Relaxed crystal structures

Sr3AlSbO7 (I4mm), relaxed in HSE06:
{"group": "I4mm", "cell": {"a": 3.871, "c": 21.028}, "sites": [["Sr", "2a", 0, 0, 0], ["Sr", "2a", 0, 0, 0.1628], ["Sr", "2a", 0, 0, 0.3737], ["Al", "2a", 0, 0, 0.5736], ["Sb", "2a", 0, 0, 0.7786], ["O", "2a", 0, 0, 0.4858], ["O", "2a", 0, 0, 0.6878], ["O", "2a", 0, 0, 0.8737], ["O", "4b", 0, 0.5, 0.0834], ["O", "4b", 0, 0.5, 0.2844]]}

Ba3GaSbO7 (I4mm), relaxed in HSE06:
{"group": "I4mm", "cell": {"a": 3.997, "c": 22.494}, "sites": [["Ba", "2a", 0, 0, 0], ["Ba", "2a", 0, 0, 0.1684], ["Ba", "2a", 0, 0, 0.3707], ["Ga", "2a", 0, 0, 0.5715], ["Sb", "2a", 0, 0, 0.7783], ["O", "2a", 0, 0, 0.4863], ["O", "2a", 0, 0, 0.6938], ["O", "2a", 0, 0, 0.8664], ["O", "4b", 0, 0.5, 0.0837], ["O", "4b", 0, 0.5, 0.2829]]}

Sr3InSbO7 (I4mm), relaxed in HSE06:
{"group": "I4mm", "cell": {"a": 4.059, "c": 21.206}, "sites": [["Sr", "2a", 0, 0, 0], ["Sr", "2a", 0, 0, 0.1702], ["Sr", "2a", 0, 0, 0.3713], ["In", "2a", 0, 0, 0.5802], ["Sb", "2a", 0, 0, 0.7856], ["O", "2a", 0, 0, 0.4799], ["O", "2a", 0, 0, 0.6967], ["O", "2a", 0, 0, 0.8775], ["O", "4b", 0, 0.5, 0.0916], ["O", "4b", 0, 0.5, 0.2896]]}

Ca3InSbO7 (I4mm), relaxed in HSE06:
{"group": "I4mm", "cell": {"a": 4.002, "c": 20.66}, "sites": [["Ca", "2a", 0, 0, 0], ["Ca", "2a", 0, 0, 0.168], ["Ca", "2a", 0, 0, 0.3792], ["In", "2a", 0, 0, 0.5851], ["Sb", "2a", 0, 0, 0.7976], ["O", "2a", 0, 0, 0.4837], ["O", "2a", 0, 0, 0.7066], ["O", "2a", 0, 0, 0.8925], ["O", "4b", 0, 0.5, 0.1007], ["O", "4b", 0, 0.5, 0.306]]}

Ra3GaSbO7 (I4mm), relaxed in r2SCAN:
{"group": "I4mm", "cell": {"a": 4.06, "c": 23.263}, "sites": [["Ra", "2a", 0, 0, 0], ["Ra", "2a", 0, 0, 0.1704], ["Ra", "2a", 0, 0, 0.3709], ["Ga", "2a", 0, 0, 0.5719], ["Sb", "2a", 0, 0, 0.7779], ["O", "2a", 0, 0, 0.4898], ["O", "2a", 0, 0, 0.696], ["O", "2a", 0, 0, 0.8632], ["O", "4b", 0, 0.5, 0.084], ["O", "4b", 0, 0.5, 0.2825]]}

Mg3AlSbO7 (I4mm), relaxed in r2SCAN:
{"group": "I4mm", "cell": {"a": 3.734, "c": 19.299}, "sites": [["Mg", "2a", 0, 0, 0], ["Mg", "2a", 0, 0, 0.1482], ["Mg", "2a", 0, 0, 0.3912], ["Al", "2a", 0, 0, 0.5839], ["Sb", "2a", 0, 0, 0.798], ["O", "2a", 0, 0, 0.4906], ["O", "2a", 0, 0, 0.6993], ["O", "2a", 0, 0, 0.9029], ["O", "4b", 0, 0.5, 0.0952], ["O", "4b", 0, 0.5, 0.3155]]}

Ca3AlSbO7 (I4mm), relaxed in HSE06:
{"group": "I4mm", "cell": {"a": 3.805, "c": 20.129}, "sites": [["Ca", "2a", 0, 0, 0], ["Ca", "2a", 0, 0, 0.1577], ["Ca", "2a", 0, 0, 0.3784], ["Al", "2a", 0, 0, 0.5764], ["Sb", "2a", 0, 0, 0.7836], ["O", "2a", 0, 0, 0.4854], ["O", "2a", 0, 0, 0.6887], ["O", "2a", 0, 0, 0.8832], ["O", "4b", 0, 0.5, 0.0854], ["O", "4b", 0, 0.5, 0.292]]}

Sr3GaSbO7 (I4mm), relaxed in HSE06:
{"group": "I4mm", "cell": {"a": 3.908, "c": 21.288}, "sites": [["Sr", "2a", 0, 0, 0], ["Sr", "2a", 0, 0, 0.1643], ["Sr", "2a", 0, 0, 0.3732], ["Ga", "2a", 0, 0, 0.5733], ["Sb", "2a", 0, 0, 0.7817], ["O", "2a", 0, 0, 0.4835], ["O", "2a", 0, 0, 0.6923], ["O", "2a", 0, 0, 0.8754], ["O", "4b", 0, 0.5, 0.085], ["O", "4b", 0, 0.5, 0.2876]]}

Ca3GaSbO7 (I4mm), relaxed in HSE06:
{"group": "I4mm", "cell": {"a": 3.845, "c": 20.477}, "sites": [["Ca", "2a", 0, 0, 0], ["Ca", "2a", 0, 0, 0.1601], ["Ca", "2a", 0, 0, 0.3789], ["Ga", "2a", 0, 0, 0.5766], ["Sb", "2a", 0, 0, 0.789], ["O", "2a", 0, 0, 0.4844], ["O", "2a", 0, 0, 0.6961], ["O", "2a", 0, 0, 0.8869], ["O", "4b", 0, 0.5, 0.0886], ["O", "4b", 0, 0.5, 0.2981]]}

Ba3AlSbO7 (I4mm), relaxed in HSE06:
{"group": "I4mm", "cell": {"a": 3.96, "c": 22.374}, "sites": [["Ba", "2a", 0, 0, 0], ["Ba", "2a", 0, 0, 0.1675], ["Ba", "2a", 0, 0, 0.3721], ["Al", "2a", 0, 0, 0.5716], ["Sb", "2a", 0, 0, 0.7775], ["O", "2a", 0, 0, 0.4898], ["O", "2a", 0, 0, 0.6923], ["O", "2a", 0, 0, 0.8664], ["O", "4b", 0, 0.5, 0.0831], ["O", "4b", 0, 0.5, 0.2825]]}
